Relaxed crystal structures

BaSr15In16O40 (P1), relaxed in r2SCANh:
{"group": "P1", "cell": {"a": 8.405, "b": 16.907, "c": 8.405, "alpha": 76.31, "beta": 87.83, "gamma": 103.82}, "sites": [["Ba", "1a", 0.1843, 0.3873, 0.2975], ["Sr", "1a", 0.0696, 0.1063, 0.9569], ["Sr", "1a", 0.0416, 0.1041, 0.4343], ["Sr", "1a", 0.2115, 0.3941, 0.8111], ["Sr", "1a", 0.4367, 0.893, 0.5383], ["Sr", "1a", 0.3187, 0.6072, 0.2056], ["Sr", "1a", 0.293, 0.6077, 0.6803], ["Sr", "1a", 0.4618, 0.8922, 0.0652], ["Sr", "1a", 0.6825, 0.3937, 0.7905], ["Sr", "1a", 0.5671, 0.1063, 0.4589], ["Sr", "1a", 0.5423, 0.1045, 0.9345], ["Sr", "1a", 0.7097, 0.3939, 0.3139], ["Sr", "1a", 0.9362, 0.893, 0.0392], ["Sr", "1a", 0.8195, 0.6075, 0.7069], ["Sr", "1a", 0.7926, 0.6074, 0.1798], ["Sr", "1a", 0.9619, 0.8925, 0.5646], ["In", "1a", 0.2454, -0.0015, 0.7562], ["In", "1a", 0.2455, -0.0007, 0.2556], ["In", "1a", 0.3609, 0.2474, 0.5818], ["In", "1a", 0.9181, 0.2474, 0.6476], ["In", "1a", 0.4964, 0.5017, 0.0017], ["In", "1a", 0.4975, 0.5024, 0.5029], ["In", "1a", 0.6099, 0.7506, 0.8255], ["In", "1a", 0.1743, 0.7503, 0.8902], ["In", "1a", 0.7458, -0.0001, 0.2556], ["In", "1a", 0.745, -0.0009, 0.7562], ["In", "1a", 0.8565, 0.2487, 0.0766], ["In", "1a", 0.4254, 0.2489, 0.1378], ["In", "1a", 0.9952, 0.501, 0.5042], ["In", "1a", 0.9951, 0.5006, 0.0032], ["In", "1a", 0.1096, 0.75, 0.3264], ["In", "1a", 0.6746, 0.7506, 0.3898], ["O", "1a", 0.0117, 0.2495, 0.8743], ["O", "1a", 0.124, 0.2398, 0.5082], ["O", "1a", 0.9886, 0.4842, 0.7625], ["O", "1a", 0.0022, 0.0146, 0.7439], ["O", "1a", 0.2582, 0.0148, 0.499], ["O", "1a", 0.2392, 0.4887, 0.5118], ["O", "1a", 0.8726, 0.3608, 0.5527], ["O", "1a", 0.3357, 0.1363, 0.7474], ["O", "1a", 0.7497, 0.1369, 0.6726], ["O", "1a", 0.4428, 0.3623, 0.6252], ["O", "1a", 0.2612, 0.7499, 0.121], ["O", "1a", 0.3797, 0.7508, 0.7382], ["O", "1a", 0.2421, 0.9833, 0.0149], ["O", "1a", 0.2521, 0.5155, 0.9864], ["O", "1a", 0.5107, 0.5171, 0.7454], ["O", "1a", 0.4857, 0.9818, 0.76], ["O", "1a", 0.1161, 0.861, 0.8068], ["O", "1a", 0.5813, 0.6395, 0.9927], ["O", "1a", 0.0076, 0.639, 0.9164], ["O", "1a", 0.6946, 0.8613, 0.884], ["O", "1a", 0.508, 0.25, 0.3701], ["O", "1a", 0.6285, 0.2481, 0.9847], ["O", "1a", 0.4975, 0.4882, 0.2602], ["O", "1a", 0.5023, 0.0151, 0.244], ["O", "1a", 0.759, 0.0153, 0.9991], ["O", "1a", 0.7377, 0.4874, 0.0064], ["O", "1a", 0.3809, 0.3622, 0.0423], ["O", "1a", 0.831, 0.1386, 0.2472], ["O", "1a", 0.2557, 0.138, 0.1684], ["O", "1a", 0.9335, 0.3619, 0.127], ["O", "1a", 0.7614, 0.7504, 0.6204], ["O", "1a", 0.8798, 0.7504, 0.2385], ["O", "1a", 0.7428, 0.9843, 0.5143], ["O", "1a", 0.7525, 0.5152, 0.4917], ["O", "1a", 0.0077, 0.5171, 0.2467], ["O", "1a", 0.9869, 0.9841, 0.259], ["O", "1a", 0.6182, 0.8618, 0.3063], ["O", "1a", 0.0811, 0.6392, 0.495], ["O", "1a", 0.5067, 0.6398, 0.4154], ["O", "1a", 0.1943, 0.8613, 0.383]]}
